Relaxed structures: Sc3Pd2In4

One point defect at a time was put into Sc3Pd2In4: Pd-on-Sc antisite; Sc-on-Pd antisite (next to 3 In and 6 Sc); Sc-on-In antisite (9-fold site). The perfect cell has 27 atoms. Its lattice was held, and the atoms relaxed.

A neutral Pd-on-Sc antisite in Sc3Pd2In4 (P-6), 27-atom cell, relaxed in r2SCAN:
27
Lattice="3.859 6.684 -3.5611 3.859 -6.684 -3.5611 -7.7181 0 -3.5611" pbc="T T T"
Pd -3.779 6.537 -7.193
Sc -1.648 -2.473 -7.098
Sc 3.022 -0.207 -7.087
Pd 0.021 0.027 -7.073
Sc -1.369 2.788 -7.128
In -2.981 -4.87 -5.438
Pd -3.831 -2.171 -5.421
In 5.731 0.016 -5.378
In 3.897 2.248 -5.44
In -0.042 -4.458 -5.306
Pd 3.9 -2.158 -5.332
In -2.045 0.042 -5.327
In 1.015 1.829 -5.334
In -3.882 2.241 -5.275
Pd -0.01 4.464 -5.265
In -2.818 4.918 -5.284
In 1.097 -1.829 -5.222
Pd 2.361 -4.312 -3.64
Sc -1.775 -2.513 -3.58
Sc -4.657 -0.246 -3.566
Sc 3.076 -0.102 -3.589
Sc 2.207 4.114 -3.562
Pd 0.016 0.046 -3.545
Sc -1.367 2.729 -3.497
In 1.129 -1.844 -1.953
In -2.053 0.005 -1.761
In 0.926 1.866 -1.685

A neutral Pd-on-Sc antisite in Sc3Pd2In4 (P-6), 27-atom cell, relaxed in PBEsol:
27
Lattice="3.834 6.6407 -3.5131 3.834 -6.6407 -3.5131 -7.6681 0 -3.5131" pbc="T T T"
Sc -1.625 -2.466 -7.005
Sc 2.993 -0.204 -6.987
Pd 0.025 0.017 -6.967
Sc -1.353 2.767 -7.038
In -2.95 -4.841 -5.36
Pd -3.808 -2.168 -5.374
In 3.871 2.23 -5.36
Pd 3.874 -2.151 -5.251
In -2.048 0.036 -5.26
In 5.685 0.014 -5.3
In 1.012 1.828 -5.257
In -0.043 -4.434 -5.232
In -3.853 2.226 -5.215
Pd -0.011 4.435 -5.183
In -2.793 4.88 -5.221
In 1.092 -1.832 -5.149
Pd 2.368 -4.226 -3.58
Sc -1.766 -2.495 -3.531
Sc -4.625 -0.246 -3.521
Sc 3.041 -0.101 -3.541
Pd 0.009 0.041 -3.501
Sc 2.203 4.095 -3.516
Sc -1.363 2.702 -3.446
In 1.119 -1.839 -1.921
In -2.056 0.006 -1.737
In 0.935 1.857 -1.674
Pd 0.068 -0.131 -0.076

A neutral Sc-on-Pd antisite (next to 3 In and 6 Sc) in Sc3Pd2In4 (P-6), 27-atom cell, relaxed in r2SCAN:
{"group": "R3", "cell": {"a": 13.368, "c": 10.683}, "sites": [["In", "9b", 0.0011, 0.3316, 0.5016], ["In", "9b", 0.1744, 0.7537, 0.4998], ["In", "9b", 0.1798, 0.7524, 0.1712], ["In", "9b", 0.1816, 0.7527, 0.8219], ["Pd", "3a", 0, 0, 0.1377], ["Pd", "3a", 0, 0, 0.5152], ["Pd", "9b", 0.0083, 0.6675, 0.9977], ["Sc", "3a", 0, 0, 0.8596], ["Sc", "9b", 0.0644, 0.1779, 0.3321], ["Sc", "9b", 0.0763, 0.1946, 0.6663], ["Sc", "9b", 0.0852, 0.2142, 0.0052]]}

A neutral Sc-on-Pd antisite (next to 3 In and 6 Sc) in Sc3Pd2In4 (P-6), 27-atom cell, relaxed in PBEsol:
{"group": "R3", "cell": {"a": 13.281, "c": 10.539}, "sites": [["In", "9b", 0.0012, 0.3316, 0.5015], ["In", "9b", 0.1756, 0.7544, 0.4998], ["In", "9b", 0.1807, 0.753, 0.1705], ["In", "9b", 0.182, 0.7536, 0.8223], ["Pd", "3a", 0, 0, 0.1408], ["Pd", "3a", 0, 0, 0.5128], ["Pd", "9b", 0.0076, 0.6673, 0.9975], ["Sc", "3a", 0, 0, 0.8608], ["Sc", "9b", 0.0655, 0.1795, 0.3318], ["Sc", "9b", 0.0759, 0.194, 0.6663], ["Sc", "9b", 0.0851, 0.2136, 0.0054]]}

A neutral Sc-on-In antisite (9-fold site) in Sc3Pd2In4 (P-6), 27-atom cell, relaxed in r2SCAN:
{"group": "R3", "cell": {"a": 13.368, "c": 10.683}, "sites": [["In", "3a", 0, 0, 0.1903], ["In", "3a", 0, 0, 0.8077], ["In", "9b", 0.1773, 0.4228, 0.1672], ["In", "9b", 0.1774, 0.4229, 0.8367], ["In", "9b", 0.1791, 0.4253, 0.4963], ["Pd", "9b", 0.0015, 0.6641, 0.4998], ["Pd", "9b", 0.0047, 0.337, 0.6668], ["Sc", "3a", 0, 0, 0.5018], ["Sc", "9b", 0.0668, 0.8582, 0.0003], ["Sc", "9b", 0.0721, 0.8518, 0.3354], ["Sc", "9b", 0.0755, 0.8515, 0.6642]]}

A neutral Sc-on-In antisite (9-fold site) in Sc3Pd2In4 (P-6), 27-atom cell, relaxed in PBEsol:
{"group": "R3", "cell": {"a": 13.281, "c": 10.539}, "sites": [["In", "3a", 0, 0, 0.1884], ["In", "3a", 0, 0, 0.8099], ["In", "9b", 0.1784, 0.4232, 0.8356], ["In", "9b", 0.1786, 0.4233, 0.1674], ["In", "9b", 0.1798, 0.4252, 0.4974], ["Pd", "9b", 0.0013, 0.6645, 0.4999], ["Pd", "9b", 0.0034, 0.3363, 0.6668], ["Sc", "3a", 0, 0, 0.501], ["Sc", "9b", 0.0677, 0.8582, 0.0002], ["Sc", "9b", 0.0722, 0.8526, 0.335], ["Sc", "9b", 0.0752, 0.8528, 0.6646]]}
